Relaxed structures from a DFT study of gaseous GaHFCl; name: chlorofluorohydridogallium

They can include metastable forms and fragments. An ion may have rearranged or come apart. Learned potentials proposed many of the starting structures.

The neutral form of GaHFCl (1 Cl, 1 F, 1 Ga and 1 H atoms, singlet), relaxed in ωB97X-D3(BJ):
4
pbc="F F F"
Ga 0.047 -0.041 -0.146
H 0.462 -0.927 -1.332
F -0.005 1.699 -0.302
Cl -0.504 -0.731 1.78

The cation of GaHFCl (1 Cl, 1 F, 1 Ga and 1 H atoms, charge +1, doublet), relaxed in ωB97X-D3(BJ):
4
pbc="F F F"
Ga 0.148 0.051 -0.431
H 0.448 -1.122 -1.339
F 0.019 1.691 -0.005
Cl -0.615 -0.62 1.775

The anion of GaHFCl (1 Cl, 1 F, 1 Ga and 1 H atoms, charge -1, doublet), relaxed in ωB97X-D3(BJ):
4
pbc="F F F"
Ga -0.431 0.028 -0.358
H 0.565 -0.902 -1.232
F 0.34 1.685 -0.188
Cl -0.473 -0.811 1.778
